Relaxed point defects in GdTlSe2 (R-3m)

Each is one defect in a periodic cell, named by the atoms that it adds and removes. Nearby atoms may have rearranged, and its site needn't be the most stable one. Unless it was free, the lattice is the bulk crystal's, which may come from another functional.

One Se vacancy (Gd16Se31Tl16), relaxed in r2SCAN:
63
Lattice="8.4267 -7.3003 -0.001 -8.4267 -7.3003 -0.001 0 -17.0362 -15.4672" pbc="T T T"
Gd -2.107 -20.678 -15.465
Gd 2.107 -20.678 -15.465
Gd 0 -17.032 -15.442
Se 0 -26.759 -13.906
Se -6.316 -23.114 -13.882
Se -2.103 -23.125 -13.895
Se 2.103 -23.125 -13.895
Se 6.316 -23.114 -13.882
Se -4.216 -19.472 -13.903
Se 0 -19.474 -13.883
Se 4.216 -19.472 -13.903
Tl -2.125 -25.6 -11.666
Tl 2.125 -25.6 -11.666
Tl -4.204 -21.871 -11.675
Tl 0 -21.896 -11.657
Tl 4.204 -21.871 -11.675
Tl -1.889 -18.135 -11.359
Tl 1.889 -18.135 -11.359
Tl 0 -14.847 -11.338
Se 0 -24.35 -9.355
Se -2.089 -20.677 -9.337
Se 2.089 -20.677 -9.337
Se -4.183 -17.022 -9.341
Se 4.183 -17.022 -9.341
Se -2.11 -13.401 -9.329
Se 2.11 -13.401 -9.329
Gd -4.198 -19.449 -7.766
Gd 4.198 -19.449 -7.766
Gd -6.326 -15.839 -7.774
Gd 6.326 -15.839 -7.774
Gd 0 -12.17 -7.752
Gd 0 -19.558 -7.691
Gd -2.178 -15.765 -7.682
Gd 2.178 -15.765 -7.682
Se -2.069 -18.23 -6.202
Se 2.069 -18.23 -6.202
Se -4.231 -14.59 -6.159
Se 0 -14.629 -6.185
Se 4.231 -14.59 -6.159
Se -2.115 -10.952 -6.165
Se 2.115 -10.952 -6.165
Se 0 -7.319 -6.161
Tl 0 -9.754 -3.857
Tl 0 -17.027 -3.839
Tl -2.1 -13.381 -3.84
Tl 2.1 -13.381 -3.84
Tl -4.218 -9.741 -3.849
Tl 4.218 -9.741 -3.849
Tl -2.106 -6.07 -3.823
Tl 2.106 -6.07 -3.823
Se -4.213 -12.172 -1.612
Se 0 -12.178 -1.611
Se 4.213 -12.172 -1.612
Se -6.327 -8.516 -1.605
Se -2.113 -8.514 -1.626
Se 2.113 -8.514 -1.626
Se 6.327 -8.516 -1.605
Se 0 -4.86 -1.61
Gd -2.103 -10.952 -0.001
Gd 2.103 -10.952 -0.001
Gd -4.224 -7.305 0
Gd 0 -7.311 -0.024
Gd 4.224 -7.305 0
